Relaxed structures from a DFT study of the recoil ejection of Cl from the surface of initially bare Ru(0001), then modified (added Cl: 11.9 per nm²)

They can include metastable forms, forms that only their symmetry keeps from distorting, and reference structures, such as a clean host or a free molecule. Many lattices were held, and may come from another functional. Learned potentials proposed many of the starting structures, and made any amorphous part.

A slab (9 Cl and 60 Ru atoms), relaxed in r2SCAN with the first 24 atoms held:
69
Lattice="9.3427 0 0 -4.6713 8.091 0 0 0 24.8" pbc="T T F"
Ru 3.114 0 2
Ru 7.786 0 2
Ru 0.779 1.349 2
Ru 5.45 1.349 2
Ru -1.557 2.697 2
Ru 3.114 2.697 2
Ru 0.779 4.045 2
Ru 5.45 4.045 2
Ru -1.557 5.394 2
Ru 3.114 5.394 2
Ru -3.893 6.742 2
Ru 0.779 6.742 2
Ru 1.557 0 4.126
Ru 6.229 0 4.126
Ru -0.779 1.349 4.126
Ru 3.893 1.349 4.126
Ru 1.557 2.697 4.126
Ru 6.229 2.697 4.126
Ru -0.779 4.045 4.126
Ru 3.893 4.045 4.126
Ru -3.114 5.394 4.126
Ru 1.557 5.394 4.126
Ru -0.779 6.742 4.126
Ru 3.893 6.742 4.126
Ru 7.792 0 6.26
Ru 0.772 1.338 6.262
Ru 5.446 1.354 6.26
Ru 3.121 2.697 6.26
Ru 7.782 2.691 6.25
Ru 5.444 4.035 6.262
Ru 0.775 4.051 6.26
Ru -1.551 5.394 6.26
Ru 3.111 5.388 6.25
Ru -3.896 6.748 6.26
Ru 0.772 6.732 6.262
Ru -1.561 8.085 6.25
Ru 1.553 0 8.423
Ru -0.777 1.345 8.423
Ru 3.893 1.348 8.419
Ru 1.556 2.696 8.386
Ru 6.224 2.697 8.423
Ru -0.779 4.045 8.419
Ru 3.895 4.042 8.423
Ru 1.553 5.393 8.423
Ru 6.228 5.393 8.386
Ru -0.777 6.739 8.423
Ru 3.893 6.742 8.419
Ru 1.556 8.09 8.386
Ru 3.115 0.001 10.513
Ru 5.45 1.338 10.47
Ru 0.78 1.35 10.476
Ru -1.556 2.698 10.513
Ru 3.105 2.692 10.471
Ru 0.779 4.035 10.471
Ru 5.451 4.047 10.476
Ru -1.567 5.389 10.47
Ru 3.115 5.395 10.513
Ru 0.78 6.744 10.476
Ru 5.45 6.732 10.47
Ru 3.105 8.086 10.47
Cl 6.233 0.008 12.34
Cl 1.562 2.705 12.34
Cl -3.11 5.402 12.34
Cl 0 0 12.356
Cl 4.671 2.697 12.356
Cl 0 5.394 12.356
Cl 3.117 0.004 12.837
Cl -1.555 2.702 12.837
Cl 3.117 5.399 12.837
